Relaxed structures: P63/mmc Pt2Si3(10-10) on P4/nmm SrHBr(001)

3 cells of Pt2Si3(10-10) on 8 of SrHBr(001), with [0001] along [110]; the film is strained by +1.8% and −0.7% in the plane and −0.7% along its normal. The learned potential PET-MAD placed the film on the substrate, for up to three pairs of terminations. DFT then relaxed up to 6 Å on each side of the interface, with the rest of the substrate held and the rest of the film rigid, and the same atoms of each slab alone.

The interface (48 Br, 48 H, 48 Pt, 72 Si and 48 Sr atoms), relaxed in r2SCAN+rVV10:
264
Lattice="8.4264 8.4264 0 -8.4264 8.4264 0 0 0 48" pbc="T T F"
Br -2.107 4.216 6.551
Br 2.106 4.216 6.551
Br -6.32 8.429 6.551
Br -2.107 8.429 6.551
Br 2.106 8.429 6.551
Br 6.319 8.429 6.551
Br -2.107 12.642 6.551
Br 2.106 12.642 6.551
Sr 0.001 2.108 7.827
Sr -4.212 6.322 7.827
Sr 0.001 6.322 7.827
Sr 4.214 6.322 7.827
Sr -4.212 10.535 7.827
Sr 0.001 10.535 7.827
Sr 4.214 10.535 7.827
Sr 0.001 14.748 7.827
H 0.002 0.003 9.165
H 2.102 2.108 9.164
H -4.211 4.216 9.165
H 0.002 4.216 9.165
H 4.215 4.216 9.165
H -2.112 6.321 9.164
H 2.102 6.321 9.164
H 6.315 6.321 9.164
H -4.211 8.429 9.165
H 0.002 8.429 9.165
H 4.215 8.429 9.165
H -2.112 10.534 9.164
H 2.102 10.534 9.164
H 6.315 10.534 9.164
H 0.002 12.642 9.165
H 2.101 14.748 9.164
Sr -2.113 4.215 10.514
Sr 2.1 4.215 10.514
Sr -6.327 8.429 10.514
Sr -2.113 8.429 10.514
Sr 2.1 8.429 10.514
Sr 6.313 8.429 10.514
Sr -2.113 12.642 10.514
Sr 2.1 12.642 10.514
Br 0 2.107 11.691
Br -4.213 6.32 11.691
Br 0 6.32 11.691
Br 4.213 6.32 11.691
Br -4.213 10.533 11.691
Br 0 10.533 11.691
Br 4.213 10.533 11.691
Br 0 14.746 11.691
Br -2.107 4.213 13.887
Br 2.107 4.213 13.887
Br -6.32 8.426 13.887
Br -2.107 8.426 13.887
Br 2.107 8.426 13.887
Br 6.32 8.426 13.887
Br -2.107 12.64 13.887
Br 2.107 12.64 13.887
Sr 0 2.107 15.049
Sr -4.213 6.32 15.049
Sr 0 6.32 15.049
Sr 4.213 6.32 15.049
Sr -4.213 10.533 15.049
Sr 0 10.533 15.049
Sr 4.213 10.533 15.049
Sr 0 14.746 15.049
H 0 0 16.41
H -2.107 2.107 16.41
H 2.107 2.107 16.41
H -4.213 4.213 16.41
H 0 4.213 16.41
H 4.213 4.213 16.41
H -6.32 6.32 16.41
H -2.107 6.32 16.41
H 2.107 6.32 16.41
H 6.32 6.32 16.41
H -4.213 8.426 16.41
H 0 8.426 16.41
H 4.213 8.426 16.41
H -2.107 10.533 16.41
H 2.107 10.533 16.41
H 0 12.64 16.41
Sr -2.107 4.213 17.772
Sr 2.107 4.213 17.772
Sr -6.32 8.426 17.772
Sr -2.107 8.426 17.772
Sr 2.107 8.426 17.772
Sr 6.32 8.426 17.772
Sr -2.107 12.64 17.772
Sr 2.107 12.64 17.772
Br 0 2.107 18.934
Br -4.213 6.32 18.934
Br 0 6.32 18.934
Br 4.213 6.32 18.934
Br -4.213 10.533 18.934
Br 0 10.533 18.934
Br 4.213 10.533 18.934
Br 0 14.746 18.934
Br -2.107 4.213 21.13
Br 2.107 4.213 21.13
Br -6.32 8.426 21.13
Br -2.107 8.426 21.13
Br 2.107 8.426 21.13
Br 6.32 8.426 21.13
Br -2.107 12.64 21.13
Br 2.107 12.64 21.13
Sr -0.003 2.108 22.309
Sr -4.212 6.32 22.305
Sr -0.001 6.319 22.272
Sr 4.211 6.321 22.31
Sr -4.215 10.534 22.278
Sr -0.001 10.531 22.306
Sr 4.214 10.532 22.267
Sr -0.003 14.749 22.34
H -0.006 0.034 23.641
H 2.115 2.115 23.641
H 0 4.229 23.645
H 4.204 4.203 23.64
H -6.288 6.319 23.634
H -2.092 6.322 23.644
H 2.088 6.318 23.644
H 6.286 6.325 23.641
H -4.207 8.436 23.64
H -0.004 8.409 23.643
H -2.119 10.525 23.639
H -0.001 12.608 23.633
H 4.205 8.476 23.714
H 2.153 10.524 23.705
H 6.269 10.541 23.716
H 4.222 12.592 23.707
Sr 2.11 4.208 25.009
Sr -2.065 4.258 25.009
Sr -2.114 8.431 25.005
Sr 2.059 8.382 25.004
Sr 6.337 8.408 25.047
Sr -6.298 8.451 24.994
Sr -2.132 12.617 24.993
Sr 2.085 12.66 25.019
Br 0.004 14.745 25.979
Br 0.017 2.125 26.203
Br -4.201 6.337 26.197
Br 4.191 6.299 26.197
Br -0.021 10.518 26.189
Br -0.003 6.321 26.295
Br -4.214 10.531 26.267
Br 4.195 10.545 26.45
Si 6.932 7.752 28.901
Si 1.329 13.351 28.919
Si 4.135 10.552 29.029
Si -5.88 8.969 29.645
Si -2.712 12.132 29.646
Si -0.251 3.365 29.683
Si -3.059 6.174 29.68
Si 2.889 6.501 29.681
Si 0.082 9.306 29.674
Pt 4.572 8.203 29.773
Pt 6.481 10.103 29.775
Pt 1.78 10.994 29.764
Pt 3.685 12.899 29.767
Pt -1.033 13.816 29.766
Pt 0.867 15.709 29.773
Si 0.094 0.885 30.733
Pt 1.778 2.581 30.747
Si -2.694 3.726 30.731
Pt 3.678 4.471 30.747
Si 5.365 6.164 30.729
Si -5.53 6.511 30.736
Pt -3.844 8.203 30.749
Si 2.521 8.946 30.731
Pt -1.945 10.092 30.743
Si -0.259 11.785 30.73
Pt -1.025 5.404 30.763
Pt 0.853 7.269 30.763
Si 1.328 4.925 31.704
Si -1.495 7.75 31.707
Si -4.296 10.55 31.69
Si 5.549 9.131 31.93
Si 2.706 11.971 31.925
Si -0.087 14.763 31.91
Si 1.156 1.981 32.958
Si -1.651 4.798 32.971
Si 4.296 5.07 32.958
Pt 5.983 6.79 33.004
Si -4.467 7.604 32.959
Si 1.478 7.875 32.971
Pt 7.893 8.69 33.007
Pt 3.172 9.6 32.982
Si -1.328 10.693 32.955
Pt 5.08 11.5 32.984
Pt 0.362 12.41 33.003
Pt 2.271 14.311 33.008
Pt 0.351 3.994 34.031
Pt 2.291 5.865 34.032
Pt -2.462 6.809 34.032
Pt -0.524 8.68 34.031
Pt -5.267 9.617 34.029
Pt -3.331 11.484 34.028
Si -1.333 2.283 34.067
Si -4.14 5.09 34.068
Si 3.968 7.585 34.065
Si -6.945 7.904 34.074
Si 1.16 10.392 34.065
Si -1.652 13.197 34.071
Si 2.721 3.526 35.15
Si -0.088 6.335 35.15
Si 6.933 7.739 35.212
Si -2.896 9.144 35.15
Si 4.124 10.548 35.212
Si 1.315 13.357 35.212
Si -0.244 3.392 36.312
Si -3.052 6.201 36.312
Si 2.883 6.474 36.31
Pt 4.559 8.209 36.312
Si -5.861 9.01 36.312
Si 0.074 9.283 36.31
Pt 6.508 10.084 36.317
Pt 1.751 11.018 36.312
Si -2.735 12.092 36.31
Pt 3.699 12.893 36.317
Pt -1.058 13.827 36.312
Pt 0.89 15.702 36.317
Si 0.069 0.85 37.394
Pt 1.757 2.587 37.382
Si -2.74 3.659 37.394
Pt 3.693 4.471 37.385
Pt -1.052 5.395 37.382
Si 5.378 6.207 37.391
Si -5.548 6.468 37.394
Pt 0.884 7.28 37.385
Pt -3.861 8.204 37.382
Si 2.569 9.016 37.391
Pt -1.925 10.088 37.385
Si -0.239 11.825 37.391
Si 1.319 4.933 38.436
Si -1.49 7.742 38.436
Si -4.299 10.551 38.436
Si 5.545 9.143 38.638
Si 2.736 11.952 38.638
Si -0.073 14.761 38.638
Si 1.175 1.966 39.638
Si -1.634 4.775 39.638
Si 4.299 5.081 39.635
Pt 5.987 6.781 39.626
Si -4.443 7.584 39.638
Si 1.49 7.889 39.635
Pt 7.912 8.695 39.634
Pt 3.178 9.59 39.626
Si -1.319 10.698 39.635
Pt 5.103 11.504 39.634
Pt 0.369 12.399 39.626
Pt 2.295 14.313 39.634
Si -1.316 2.279 40.672
Pt 0.373 3.973 40.692
Si -4.125 5.087 40.672
Pt 2.293 5.88 40.692
Pt -2.435 6.782 40.692
Si 3.978 7.58 40.669
Si -6.934 7.896 40.672
Pt -0.516 8.689 40.692
Pt -5.244 9.591 40.692
Si 1.169 10.389 40.669
Pt -3.325 11.498 40.692
Si -1.64 13.197 40.669
Si 2.742 3.525 41.395
Si -0.067 6.334 41.395
Si -2.876 9.143 41.395

The strained slab of P63/mmc Pt2Si3(10-10) alone (48 Pt and 72 Si atoms), relaxed in r2SCAN+rVV10:
120
Lattice="8.4264 8.4264 0 -8.4264 8.4264 0 0 0 25.6" pbc="T T F"
Si 6.928 7.744 6.525
Si 4.118 10.551 6.525
Si 1.31 13.361 6.525
Si -0.275 3.35 7.293
Si -3.084 6.158 7.293
Si 2.895 6.517 7.291
Si -5.893 8.967 7.296
Si 0.085 9.326 7.292
Si -2.723 12.135 7.289
Pt 4.571 8.202 7.375
Pt 6.475 10.092 7.376
Pt 1.762 11.011 7.376
Pt 3.666 12.9 7.375
Pt -1.047 13.819 7.371
Pt 0.857 15.709 7.38
Si 0.08 0.891 8.347
Si -2.728 3.699 8.346
Si 5.347 6.167 8.343
Si -5.536 6.507 8.347
Si 2.538 8.976 8.343
Si -0.272 11.786 8.343
Pt 1.765 2.585 8.368
Pt 3.663 4.473 8.364
Pt -1.043 5.393 8.367
Pt 0.853 7.282 8.365
Pt -3.851 8.201 8.367
Pt -1.956 10.092 8.364
Si 1.311 4.935 9.315
Si -1.497 7.744 9.315
Si -4.308 10.551 9.315
Si 5.522 9.148 9.516
Si 2.714 11.957 9.516
Si -0.099 14.763 9.516
Si 1.149 1.975 10.573
Si -1.659 4.784 10.573
Si 4.274 5.084 10.57
Pt 5.963 6.801 10.616
Si -4.468 7.592 10.573
Si 1.466 7.893 10.571
Pt 7.887 8.684 10.619
Pt 3.154 9.611 10.616
Si -1.343 10.702 10.57
Pt 5.079 11.492 10.619
Pt 0.345 12.42 10.616
Pt 2.27 14.3 10.619
Pt 0.35 3.99 11.643
Pt 2.266 5.879 11.642
Pt -2.459 6.799 11.643
Pt -0.543 8.688 11.642
Pt -5.268 9.607 11.643
Pt -3.352 11.496 11.642
Si -1.332 2.278 11.685
Si -4.141 5.087 11.685
Si 3.948 7.59 11.682
Si -6.95 7.895 11.685
Si 1.139 10.399 11.682
Si -1.67 13.207 11.683
Si 2.71 3.529 12.765
Si -0.099 6.337 12.765
Si 6.921 7.741 12.826
Si -2.908 9.146 12.765
Si 4.112 10.55 12.826
Si 1.303 13.359 12.826
Si -0.255 3.394 13.927
Si -3.064 6.203 13.927
Si 2.871 6.476 13.925
Pt 4.548 8.211 13.927
Si -5.873 9.012 13.927
Si 0.062 9.285 13.925
Pt 6.496 10.086 13.932
Pt 1.739 11.02 13.927
Si -2.746 12.094 13.925
Pt 3.687 12.895 13.932
Pt -1.07 13.829 13.927
Pt 0.879 15.704 13.932
Si 0.058 0.852 15.009
Pt 1.745 2.589 14.997
Si -2.751 3.661 15.009
Pt 3.681 4.473 15
Pt -1.064 5.398 14.997
Si 5.367 6.21 15.006
Si -5.56 6.47 15.009
Pt 0.873 7.282 15
Pt -3.872 8.206 14.997
Si 2.558 9.018 15.006
Pt -1.936 10.091 15
Si -0.251 11.827 15.006
Si 1.307 4.935 16.051
Si -1.502 7.744 16.051
Si -4.31 10.553 16.051
Si 5.533 9.145 16.253
Si 2.724 11.954 16.253
Si -0.084 14.763 16.253
Pt 5.975 6.783 17.241
Pt 7.901 8.697 17.249
Pt 3.166 9.592 17.241
Pt 5.092 11.506 17.249
Pt 0.357 12.401 17.241
Pt 2.283 14.315 17.249
Si 1.163 1.968 17.253
Si -1.646 4.777 17.253
Si 4.287 5.083 17.25
Si -4.455 7.586 17.253
Si 1.479 7.892 17.25
Si -1.33 10.7 17.25
Si -1.328 2.281 18.287
Pt 0.362 3.975 18.307
Si -4.136 5.09 18.287
Pt 2.281 5.883 18.307
Pt -2.447 6.784 18.307
Si 3.966 7.582 18.284
Si -6.945 7.898 18.287
Pt -0.528 8.691 18.307
Pt -5.256 9.593 18.307
Si 1.158 10.391 18.284
Pt -3.336 11.5 18.307
Si -1.651 13.2 18.284
Si 2.73 3.527 19.01
Si -0.078 6.336 19.01
Si -2.887 9.145 19.01
